Relaxed structures from a DFT study of Sc on Ga's site at the intrinsic stacking fault on (111) in GaAs (F-43m)

They can include metastable forms, forms that only their symmetry keeps from distorting, and reference structures, such as a clean host or a free molecule. Many lattices were held, and may come from another functional. Learned potentials proposed many of the starting structures, and made any amorphous part.

A periodic cell with the fault and a point defect at one site (96 As, 95 Ga and 1 Sc atoms), relaxed in r2SCAN:
192
Lattice="12.0318 -6.9465 0 0 13.8931 0 0 0 26.2312" pbc="T T T"
As 6.015 -3.473 2.434
As 10.028 -3.474 2.44
As 0.001 0 2.438
As 4.01 0 2.438
As 8.02 0.001 2.434
As 2.005 3.473 2.438
As 6.014 3.472 2.439
As 10.028 3.474 2.433
As 0 6.945 2.434
As 4.011 6.945 2.434
As 8.022 6.947 2.434
As 2.005 10.422 2.439
Ga 8.02 -4.63 3.25
Ga 10.025 -1.157 3.25
Ga 8.023 2.317 3.249
Ga 6.018 5.789 3.249
Ga 0 9.26 3.25
Ga 4.011 9.26 3.249
Ga 2.005 -1.155 3.259
Ga 6.016 -1.158 3.253
Ga 0.002 2.314 3.259
Ga 4.009 2.314 3.258
Ga 2.005 5.789 3.253
Ga 10.027 5.789 3.253
As 8.018 -4.628 5.704
As 2.005 -1.155 5.715
As 6.015 -1.157 5.708
As 10.022 -1.156 5.703
As 0.003 2.314 5.715
As 4.007 2.313 5.714
As 8.025 2.319 5.702
As 2.005 5.787 5.708
As 6.021 5.79 5.703
As 10.028 5.789 5.708
As 0.001 9.257 5.703
As 4.01 9.257 5.703
Ga 10.021 -5.785 6.518
Ga 8.02 -2.314 6.526
Ga 12.026 -2.313 6.518
Ga 6.021 1.162 6.517
Ga 10.026 1.158 6.522
Ga 4.017 4.634 6.517
Ga 8.023 4.632 6.525
Ga 2.006 8.102 6.526
Ga 6.016 8.104 6.522
Ga 0.001 11.571 6.518
Ga 4.01 11.571 6.517
Ga 2.006 1.158 6.553
As 10.013 -5.781 8.969
As 8.02 -2.314 8.981
As 12.018 -2.308 8.969
As 2.005 1.158 9.014
As 6.029 1.165 8.968
As 10.027 1.157 8.976
As 4.023 4.639 8.968
As 8.023 4.632 8.981
As 2.006 8.102 8.981
As 6.016 8.104 8.976
As 0 11.562 8.969
As 4.011 11.562 8.969
Ga 10.024 -3.472 9.809
Ga 4.044 -0.02 9.78
Ga 8.026 0.001 9.804
Ga 12.03 0.003 9.804
Ga 2.005 3.512 9.781
Ga 6.019 3.475 9.808
Ga 10.025 3.469 9.804
Ga 8.017 6.947 9.804
Ga 11.998 6.927 9.78
Ga 4.014 6.95 9.804
Ga 2.006 10.416 9.809
Ga 6.018 10.416 9.804
As 4.137 -0.073 12.229
As 2.005 3.619 12.229
As 11.905 6.874 12.23
As 10.03 -3.476 12.278
As 8.051 -0.008 12.272
As 12.024 0.03 12.272
As 6.012 3.471 12.277
As 10.005 3.451 12.271
As 7.991 6.938 12.271
As 4.019 6.976 12.272
As 2.005 10.423 12.277
As 6.038 10.398 12.272
Ga 8.025 -2.318 13.103
Ga 12.014 -2.271 13.103
Ga 6.063 1.15 13.103
Sc 2.005 1.158 13.06
Ga 10.027 1.157 13.112
Ga 8.016 4.628 13.102
Ga 12.001 4.594 13.103
Ga 4.027 4.676 13.103
Ga 2.005 8.109 13.103
Ga 6.016 8.105 13.112
Ga 9.978 8.096 13.103
Ga 4.041 11.54 13.103
As 4.015 -2.315 15.573
As 8.021 -2.315 15.571
As 6.018 1.155 15.572
As 10.027 1.157 15.577
As 0.002 4.634 15.573
As 4.009 4.634 15.573
As 8.022 4.631 15.57
As 12.028 4.631 15.572
As 2.006 8.103 15.57
As 6.016 8.105 15.577
As 10.025 8.101 15.573
As 2.005 1.157 15.666
Ga 6.018 -3.473 16.396
Ga 10.026 -3.472 16.388
Ga 4.023 -0.006 16.425
Ga 8.022 0 16.396
Ga 2.006 3.487 16.425
Ga 6.017 3.474 16.389
Ga 10.026 3.473 16.396
Ga 0.002 6.947 16.396
Ga 4.011 6.947 16.396
Ga 8.021 6.946 16.396
Ga 12.02 6.94 16.424
Ga 2.006 10.419 16.388
As 10.027 -3.474 18.845
As 6.015 3.473 18.845
As 2.005 10.421 18.844
As 6.018 -3.473 18.851
As 4.022 -0.007 18.873
As 8.023 -0.002 18.851
As 2.005 3.486 18.873
As 10.024 3.473 18.851
As 0.002 6.948 18.851
As 4.01 6.949 18.851
As 8.02 6.945 18.851
As 12.02 6.94 18.873
Ga 8.023 -4.632 19.666
Ga 12.03 -4.63 19.67
Ga 6.026 -1.163 19.681
Ga 10.029 -1.158 19.666
Ga 4.013 2.317 19.671
Ga 8.02 2.314 19.665
Ga 2.006 5.8 19.681
Ga 6.014 5.788 19.666
Ga 10.017 5.783 19.681
Ga 0 9.264 19.665
Ga 4.011 9.265 19.666
Ga 2.005 12.733 19.67
As 8.022 -4.632 22.122
As 2.005 -1.159 22.125
As 6.02 -1.16 22.133
As 10.027 -1.159 22.122
As -0.001 2.316 22.126
As 4.011 2.316 22.126
As 8.02 2.315 22.121
As 2.005 5.794 22.133
As 6.014 5.788 22.122
As 10.022 5.786 22.133
As 0 9.263 22.121
As 4.01 9.263 22.122
Ga 10.026 -5.789 22.942
Ga 4.011 -2.316 22.942
Ga 8.025 -2.318 22.945
Ga 2.005 1.158 22.941
Ga 6.016 1.158 22.942
Ga 10.027 1.158 22.938
Ga 0 4.632 22.943
Ga 4.011 4.632 22.943
Ga 8.017 4.628 22.944
Ga 2.005 8.109 22.945
Ga 6.016 8.105 22.938
Ga 0 11.577 22.942
As 10.027 -5.789 25.397
As 4.01 -2.315 25.397
As 8.023 -2.317 25.399
As 2.005 1.158 25.396
As 6.015 1.158 25.397
As 10.026 1.157 25.393
As 0 4.631 25.397
As 4.01 4.631 25.397
As 8.018 4.629 25.398
As 2.005 8.107 25.398
As 6.016 8.104 25.393
As 0 11.578 25.397
Ga 6.016 -3.473 26.212
Ga 10.028 -3.474 26.216
Ga 0 0 26.214
Ga 4.01 0 26.214
Ga 8.021 0 26.211
Ga 2.005 3.473 26.214
Ga 6.014 3.472 26.216
Ga 10.026 3.473 26.211
Ga 0 6.947 26.212
Ga 4.011 6.947 26.211
Ga 8.021 6.946 26.211
Ga 2.005 10.422 26.216

A periodic cell with the fault and a point defect at one site (96 As, 95 Ga and 1 Sc atoms), relaxed in r2SCAN:
192
Lattice="12.0318 -6.9465 0 0 13.8931 0 0 0 26.2312" pbc="T T T"
As 6.007 -3.468 2.426
As 10.027 -3.474 2.431
As 0 0 2.436
As 4.01 0.001 2.431
As 8.022 0 2.437
As 2.006 3.472 2.431
As 6.025 3.478 2.426
As 10.028 3.474 2.431
As 0.001 6.936 2.426
As 4.011 6.946 2.437
As 8.023 6.947 2.431
As 2.005 10.42 2.431
Ga 8.012 -4.625 3.233
Ga 4.021 2.321 3.232
Ga 0.001 9.251 3.233
Ga 2.006 -1.158 3.253
Ga 6.014 -1.155 3.251
Ga 10.026 -1.161 3.251
Ga 0.001 2.316 3.253
Ga 8.025 2.317 3.251
Ga 2.007 5.785 3.251
Ga 6.019 5.791 3.251
Ga 10.027 5.789 3.253
Ga 4.008 9.263 3.251
As 8.001 -4.619 5.681
As 2.005 -1.158 5.708
As 6.013 -1.156 5.708
As 10.027 -1.162 5.708
As 0 2.315 5.708
As 4.031 2.327 5.681
As 8.024 2.317 5.708
As 2.005 5.785 5.708
As 6.019 5.791 5.708
As 10.027 5.789 5.708
As 0 9.238 5.681
As 4.007 9.264 5.708
Ga 9.999 -5.773 6.494
Ga 4.01 -2.315 6.531
Ga 8.018 -2.312 6.524
Ga 2.034 1.174 6.493
Ga 6.021 1.159 6.524
Ga 10.026 1.153 6.524
Ga 0 4.629 6.531
Ga 4.014 4.634 6.524
Ga 8.023 4.632 6.53
Ga 2.007 8.1 6.524
Ga 6.012 8.106 6.524
Ga 0 11.545 6.494
As 9.92 -5.727 8.936
As 2.113 1.22 8.936
As -0.001 11.454 8.936
As 4.006 -2.314 8.988
As 8.001 -2.297 8.98
As 10.021 1.131 8.98
As 6.041 1.167 8.98
As -0.001 4.627 8.987
As 4.031 4.649 8.98
As 8.024 4.633 8.987
As 2.01 8.077 8.98
As 5.99 8.113 8.98
Ga 6.01 -3.47 9.811
Ga 9.998 -3.444 9.806
Sc 0.001 0 9.822
Ga 4.05 0.01 9.806
Ga 8.021 0 9.813
Ga 10.014 3.434 9.806
Ga 2.033 3.503 9.806
Ga 6.021 3.477 9.811
Ga 0 6.94 9.811
Ga 4.011 6.946 9.813
Ga 7.981 6.956 9.806
Ga 2.016 10.38 9.806
As 6.016 -3.474 12.279
As 10.023 -3.475 12.278
As 4.01 0.002 12.278
As 8.02 0 12.279
As 2.007 3.472 12.278
As 6.014 3.473 12.279
As 10.028 3.471 12.278
As 0 6.947 12.279
As 4.01 6.946 12.279
As 8.02 6.949 12.278
As 2.003 10.418 12.278
As -0.001 -0.001 12.41
Ga 10.007 -5.779 13.147
Ga 4.01 -2.316 13.103
Ga 8.021 -2.315 13.106
Ga 2.022 1.167 13.147
Ga 6.015 1.156 13.106
Ga 10.024 1.157 13.106
Ga -0.001 4.631 13.103
Ga 4.009 4.631 13.106
Ga 8.02 4.63 13.103
Ga 2.005 8.104 13.106
Ga 6.014 8.103 13.106
Ga -0.001 11.556 13.147
As 10.014 -5.781 15.605
As 4.009 -2.315 15.573
As 8.02 -2.314 15.574
As 2.019 1.165 15.605
As 6.018 1.159 15.574
As 10.026 1.155 15.574
As 0 4.629 15.573
As 4.012 4.632 15.574
As 8.023 4.632 15.573
As 2.006 8.102 15.574
As 6.014 8.105 15.574
As 0 11.562 15.605
Ga 6.015 -3.472 16.393
Ga 10.024 -3.464 16.406
Ga 0 0 16.392
Ga 4.021 -0.002 16.406
Ga 8.021 0 16.394
Ga 2.008 3.483 16.406
Ga 6.018 3.474 16.393
Ga 10.02 3.466 16.406
Ga 0 6.945 16.393
Ga 4.011 6.947 16.394
Ga 8.012 6.944 16.406
Ga 2.013 10.413 16.406
As 6.016 -3.473 18.848
As 0.001 0 18.847
As 8.022 0 18.849
As 6.016 3.473 18.848
As 0.001 6.946 18.848
As 4.011 6.946 18.849
As 10.027 -3.469 18.857
As 4.015 -0.002 18.857
As 2.006 3.477 18.857
As 10.023 3.471 18.857
As 8.018 6.944 18.857
As 2.01 10.417 18.857
Ga 8.021 -4.631 19.667
Ga 2.005 -1.157 19.666
Ga 6.02 -1.16 19.67
Ga 10.027 -1.154 19.67
Ga 0.001 2.315 19.666
Ga 4.012 2.316 19.667
Ga 8.019 2.314 19.67
Ga 2.006 5.792 19.67
Ga 6.013 5.787 19.67
Ga 10.028 5.789 19.666
Ga 0.001 9.261 19.667
Ga 4.015 9.26 19.67
As 8.022 -4.631 22.122
As 2.006 -1.158 22.12
As 6.018 -1.158 22.123
As 10.027 -1.156 22.123
As 0.001 2.315 22.12
As 4.012 2.315 22.122
As 8.021 2.314 22.123
As 2.007 5.79 22.123
As 6.015 5.788 22.123
As 10.028 5.789 22.12
As 0.001 9.262 22.122
As 4.013 9.261 22.123
Ga 10.028 -5.789 22.938
Ga 4.011 -2.315 22.935
Ga 8.023 -2.316 22.94
Ga 2.006 1.158 22.938
Ga 6.016 1.157 22.941
Ga 10.028 1.159 22.941
Ga 0.001 4.63 22.935
Ga 4.011 4.631 22.94
Ga 8.023 4.631 22.935
Ga 2.007 8.105 22.941
Ga 6.018 8.104 22.94
Ga 0.001 11.578 22.938
As 10.028 -5.789 25.393
As 4.009 -2.315 25.388
As 8.022 -2.315 25.394
As 2.006 1.157 25.393
As 6.017 1.158 25.395
As 10.027 1.157 25.395
As 0.001 4.628 25.388
As 4.011 4.631 25.394
As 8.024 4.632 25.388
As 2.006 8.104 25.395
As 6.016 8.104 25.394
As 0.001 11.578 25.393
Ga 6.013 -3.471 26.205
Ga 10.028 -3.474 26.209
Ga 0.001 0 26.212
Ga 4.011 -0.001 26.209
Ga 8.022 0 26.212
Ga 2.006 3.473 26.208
Ga 6.021 3.476 26.204
Ga 10.027 3.474 26.209
Ga 0.001 6.942 26.205
Ga 4.012 6.946 26.212
Ga 8.023 6.946 26.209
Ga 2.006 10.42 26.209

A periodic cell with the fault and a point defect at one site (96 As, 95 Ga and 1 Sc atoms), relaxed in r2SCAN:
192
Lattice="12.0318 -6.9465 0 0 13.8931 0 0 0 26.2312" pbc="T T T"
As 6.019 -3.475 2.442
As 10.027 -3.473 2.44
As 0 0 2.438
As 4.01 0.001 2.44
As 8.021 0 2.436
As 2.005 3.473 2.44
As 6.013 3.472 2.442
As 10.027 3.474 2.44
As 4.011 6.947 2.436
As 8.022 6.947 2.44
As 0 6.95 2.442
As 2.005 10.42 2.44
Ga 8.023 -4.632 3.26
Ga 2.005 -1.157 3.257
Ga 6.016 -1.157 3.254
Ga 10.026 -1.157 3.254
Ga 0 2.315 3.257
Ga 4.009 2.315 3.26
Ga 8.021 2.315 3.254
Ga 2.006 5.79 3.254
Ga 6.016 5.789 3.254
Ga 10.028 5.79 3.257
Ga 0 9.265 3.26
Ga 4.011 9.262 3.254
As 8.024 -4.632 5.715
As 2.006 -1.157 5.712
As 6.017 -1.157 5.708
As 10.026 -1.158 5.708
As 0.001 2.314 5.713
As 4.009 2.314 5.715
As 8.023 2.315 5.708
As 2.007 5.788 5.708
As 6.017 5.79 5.708
As 10.028 5.789 5.713
As 0.001 9.264 5.715
As 4.011 9.261 5.708
Ga 10.03 -5.79 6.535
Ga 4.013 -2.316 6.523
Ga 8.021 -2.315 6.525
Ga 2.004 1.156 6.535
Ga 6.018 1.159 6.525
Ga 10.028 1.156 6.525
Ga 0.001 4.632 6.523
Ga 4.013 4.632 6.525
Ga 8.022 4.631 6.523
Ga 2.006 8.103 6.525
Ga 6.016 8.105 6.525
Ga 0.001 11.58 6.535
As 10.031 -5.791 8.99
As 4.015 -2.318 8.975
As 8.021 -2.314 8.978
As 2.005 1.156 8.99
As 6.02 1.158 8.978
As 10.028 1.155 8.978
As 0.002 4.634 8.975
As 4.014 4.632 8.978
As 8.02 4.629 8.975
As 2.007 8.101 8.978
As 6.015 8.105 8.978
As 0.002 11.58 8.99
Ga 6.019 -3.474 9.804
Ga 10.028 -3.468 9.796
Ga 0.002 -0.001 9.832
Ga 4.018 -0.003 9.795
Ga 8.023 0 9.803
Ga 2.008 3.478 9.796
Ga 6.017 3.472 9.804
Ga 10.024 3.47 9.796
Ga 0.002 6.947 9.804
Ga 4.013 6.946 9.804
Ga 8.018 6.944 9.796
Ga 2.012 10.416 9.796
As 6.02 -3.475 12.273
As 10.028 -3.459 12.26
As 0.001 -0.001 12.306
As 4.026 -0.009 12.26
As 8.023 -0.001 12.27
As 2.007 3.488 12.26
As 6.015 3.471 12.272
As 10.014 3.465 12.26
As 0.002 6.948 12.273
As 4.012 6.946 12.27
As 8.009 6.937 12.26
As 2.02 10.411 12.26
Ga 9.993 -5.77 13.074
Ga 4.015 -2.319 13.102
Ga 8.021 -2.313 13.099
Ga 2.04 1.175 13.074
Ga 6.021 1.156 13.099
Ga 10.025 1.153 13.099
Ga 0.001 4.634 13.102
Ga 4.013 4.633 13.099
Ga 8.018 4.628 13.102
Ga 2.009 8.1 13.099
Ga 6.013 8.103 13.1
Ga 0.001 11.537 13.074
As 9.897 -5.714 15.522
As 2.137 1.233 15.522
As 0.001 11.425 15.522
As 4.009 -2.315 15.569
As 8.001 -2.294 15.567
As 10.02 1.128 15.567
As 6.046 1.165 15.567
As 0.001 4.627 15.569
As 8.024 4.631 15.569
As 4.033 4.652 15.567
As 2.015 8.074 15.567
As 5.988 8.112 15.567
Sc 0.001 -0.001 16.326
Ga 6.013 -3.471 16.392
Ga 9.999 -3.435 16.391
Ga 4.059 0.004 16.392
Ga 8.022 0 16.4
Ga 10.008 3.429 16.391
Ga 2.035 3.511 16.392
Ga 6.021 3.475 16.392
Ga 0.001 6.941 16.392
Ga 4.012 6.946 16.4
Ga 7.975 6.951 16.392
Ga 2.026 10.375 16.391
As 6.015 -3.473 18.847
As 10.027 -3.472 18.849
As 4.011 -0.002 18.849
As 2.004 3.474 18.849
As 6.016 3.474 18.847
As 10.025 3.472 18.849
As 0 6.945 18.847
As 8.02 6.945 18.849
As 2.007 10.419 18.849
As 0 -0.001 18.937
As 8.021 0 18.854
As 4.011 6.947 18.854
Ga 8.02 -4.63 19.664
Ga 2.014 -1.163 19.697
Ga 6.016 -1.158 19.669
Ga 10.027 -1.158 19.669
Ga 0 2.325 19.696
Ga 4.011 2.316 19.664
Ga 8.021 2.316 19.669
Ga 2.005 5.789 19.669
Ga 6.017 5.788 19.669
Ga 10.018 5.783 19.697
Ga 0 9.261 19.664
Ga 4.011 9.263 19.669
As 8.02 -4.631 22.121
As 12.031 -4.617 22.145
As 2.016 -1.165 22.145
As 6.016 -1.159 22.125
As 10.026 -1.155 22.125
As 4.009 2.316 22.121
As 8.018 2.316 22.125
As 2.003 5.791 22.125
As 6.013 5.788 22.125
As 10.014 5.782 22.145
As -0.001 9.262 22.121
As 4.012 9.262 22.126
Ga 10.024 -5.788 22.944
Ga 8.022 -2.316 22.941
Ga 2.006 1.159 22.943
Ga 6.013 1.157 22.941
Ga 10.025 1.16 22.941
Ga 4.008 4.631 22.941
Ga 2.005 8.107 22.942
Ga 6.017 8.104 22.942
Ga -0.001 11.576 22.944
Ga 4.02 -2.321 22.955
Ga -0.001 4.642 22.955
Ga 8.011 4.626 22.955
As 10.025 -5.788 25.399
As 4.014 -2.317 25.407
As 8.021 -2.316 25.397
As 2.005 1.159 25.398
As 6.014 1.158 25.397
As 10.025 1.159 25.397
As -0.001 4.637 25.407
As 4.009 4.631 25.397
As 8.016 4.629 25.407
As 2.004 8.106 25.397
As 6.016 8.104 25.397
As -0.001 11.577 25.399
Ga 6.019 -3.475 26.219
Ga 10.026 -3.472 26.217
Ga -0.001 0.001 26.214
Ga 4.01 0.001 26.216
Ga 8.02 0.001 26.213
Ga 2.005 3.474 26.216
Ga 6.011 3.472 26.219
Ga 10.026 3.474 26.217
Ga 4.01 6.947 26.213
Ga 8.021 6.947 26.217
Ga -0.001 6.952 26.22
Ga 2.005 10.42 26.217

A periodic cell with the fault and a point defect at one site (96 As, 95 Ga and 1 Sc atoms), relaxed in r2SCAN:
192
Lattice="12.0318 -6.9465 0 0 13.8931 0 0 0 26.2312" pbc="T T T"
Ga 4.03 -0.01 0.026
Ga 2.007 3.494 0.026
Ga 12.015 6.936 0.026
As 6.019 -3.474 2.442
As 10.027 -3.473 2.439
As 8.024 -0.002 2.442
As 6.017 3.473 2.439
As 10.025 3.473 2.441
As 0.002 6.949 2.442
As 4.011 6.949 2.442
As 8.02 6.945 2.441
As 2.006 10.419 2.439
As 4.027 -0.009 2.472
As 2.006 3.491 2.472
As 12.017 6.937 2.472
Ga 8.023 -4.633 3.259
Ga 12.03 -4.63 3.263
Ga 6.031 -1.165 3.277
Ga 10.03 -1.158 3.258
Ga 4.015 2.317 3.264
Ga 8.021 2.314 3.258
Ga 2.007 5.804 3.277
Ga 6.015 5.789 3.258
Ga 10.015 5.782 3.277
Ga 0 9.264 3.258
Ga 4.013 9.264 3.259
Ga 2.006 12.732 3.263
As 8.022 -4.632 5.714
As 2.006 -1.159 5.718
As 6.022 -1.161 5.728
As 10.028 -1.158 5.714
As -0.001 2.316 5.718
As 4.012 2.316 5.718
As 8.021 2.315 5.714
As 2.006 5.795 5.728
As 6.016 5.788 5.714
As 10.021 5.785 5.727
As 0 9.263 5.714
As 4.011 9.263 5.714
Ga 10.026 -5.789 6.534
Ga 4.012 -2.316 6.535
Ga 8.027 -2.318 6.538
Ga 2.006 1.158 6.532
Ga 6.018 1.158 6.535
Ga 10.027 1.158 6.53
Ga 0 4.632 6.534
Ga 4.012 4.632 6.535
Ga 8.017 4.628 6.538
Ga 2.006 8.11 6.538
Ga 6.017 8.104 6.53
Ga 0 11.577 6.534
As 10.026 -5.788 8.987
As 4.01 -2.316 8.987
As 8.023 -2.317 8.99
As 2.005 1.158 8.986
As 6.016 1.158 8.988
As 10.026 1.158 8.984
As -0.001 4.631 8.987
As 4.011 4.631 8.988
As 8.019 4.63 8.99
As 2.005 8.107 8.99
As 6.016 8.104 8.984
As 0 11.577 8.987
Ga 6.016 -3.474 9.807
Ga 10.028 -3.474 9.812
Ga 0 0 9.808
Ga 4.011 0 9.809
Ga 8.022 0.001 9.808
Ga 2.005 3.473 9.809
Ga 6.015 3.473 9.812
Ga 10.027 3.473 9.808
Ga -0.001 6.947 9.807
Ga 4.012 6.947 9.808
Ga 8.021 6.947 9.808
Ga 2.006 10.421 9.812
As 10.025 -3.473 12.277
As 0 0 12.274
As 4.009 0 12.275
As 8.021 0.002 12.273
As 12.029 -0.001 12.272
As 2.004 3.472 12.275
As 6.016 3.473 12.277
As 10.028 3.472 12.273
As 4.012 6.945 12.274
As 8.02 6.948 12.273
As 2.005 10.419 12.277
As 6.014 10.418 12.272
Ga 10.026 -5.79 13.099
Ga 4.01 -2.316 13.099
Ga 8.016 -2.314 13.094
Ga 2.004 1.157 13.102
Ga 6.015 1.157 13.099
Ga 10.026 1.157 13.101
Ga -0.001 4.631 13.099
Ga 4.009 4.63 13.099
Ga 8.024 4.633 13.094
Ga 2.004 8.1 13.094
Ga 6.015 8.104 13.101
Ga -0.001 11.578 13.099
As 10.027 -5.788 15.564
As 4.01 -2.316 15.564
As 8.012 -2.31 15.558
As 2.005 1.158 15.568
As 6.016 1.158 15.564
As 10.027 1.158 15.568
As -0.001 4.631 15.564
As 4.011 4.63 15.564
As 8.03 4.636 15.558
As 2.005 8.094 15.558
As 6.016 8.104 15.568
As 0.001 11.577 15.564
Ga 6.013 -3.473 16.386
Ga 10.017 -3.467 16.368
Ga 0 0 16.388
Ga 4.011 0 16.387
Ga 8.02 0.002 16.386
Ga 2.005 3.474 16.387
Ga 6.027 3.479 16.367
Ga 10.03 3.474 16.385
Ga -0.001 6.944 16.387
Ga 4.012 6.944 16.386
Ga 8.023 6.949 16.386
Ga 2.006 10.408 16.368
As 6.013 -3.472 18.841
As 10.007 -3.462 18.816
As 0 0 18.842
As 4.011 0 18.841
As 8.019 0.002 18.841
As 2.005 3.473 18.841
As 6.036 3.485 18.814
As 10.03 3.474 18.84
As 0 6.943 18.841
As 4.011 6.943 18.841
As 8.024 6.949 18.841
As 2.006 10.397 18.815
Ga 12.005 -4.615 19.628
Ga 4.039 2.331 19.626
Ga 2.006 12.704 19.627
Ga 8.018 -4.629 19.658
Ga 6.015 -1.157 19.662
Ga 10.024 -1.154 19.658
Ga 8.026 2.317 19.657
Ga 2.006 5.788 19.662
Ga 6.02 5.792 19.657
Ga 10.027 5.789 19.661
Ga 0 9.258 19.658
Ga 4.012 9.258 19.658
As 11.924 -4.568 22.071
As 6.013 -1.156 22.119
As 10.007 -1.14 22.115
As 8.047 2.324 22.115
As 12.028 2.289 22.115
As 4.121 2.378 22.069
As 2.006 5.785 22.119
As 6.036 5.806 22.115
As 10.029 5.79 22.118
As 4.017 9.236 22.116
As 7.997 9.271 22.115
As 2.006 12.609 22.07
Ga 8.016 -2.312 22.94
Ga 12.006 -2.284 22.935
Sc 2.007 1.157 22.944
Ga 6.057 1.165 22.934
Ga 10.028 1.158 22.943
Ga 8.027 4.634 22.939
Ga 12.018 4.593 22.933
Ga 4.037 4.662 22.934
Ga 2.006 8.098 22.94
Ga 6.017 8.104 22.943
Ga 9.987 8.111 22.934
Ga 4.025 11.539 22.934
As 10.027 -5.789 25.395
As 4.012 -2.316 25.396
As 8.021 -2.315 25.396
As 6.017 1.157 25.395
As 10.028 1.158 25.399
As 0.001 4.632 25.396
As 4.011 4.631 25.396
As 8.023 4.631 25.396
As 2.007 8.103 25.396
As 6.017 8.105 25.399
As 0 11.577 25.395
As 2.006 1.157 25.538
Ga 6.017 -3.472 26.217
Ga 10.027 -3.473 26.214
Ga 8.022 0.001 26.216
Ga 6.018 3.474 26.214
Ga 10.028 3.474 26.216
Ga 0.002 6.946 26.217
Ga 4.012 6.946 26.216
Ga 8.023 6.947 26.216
Ga 2.006 10.419 26.214
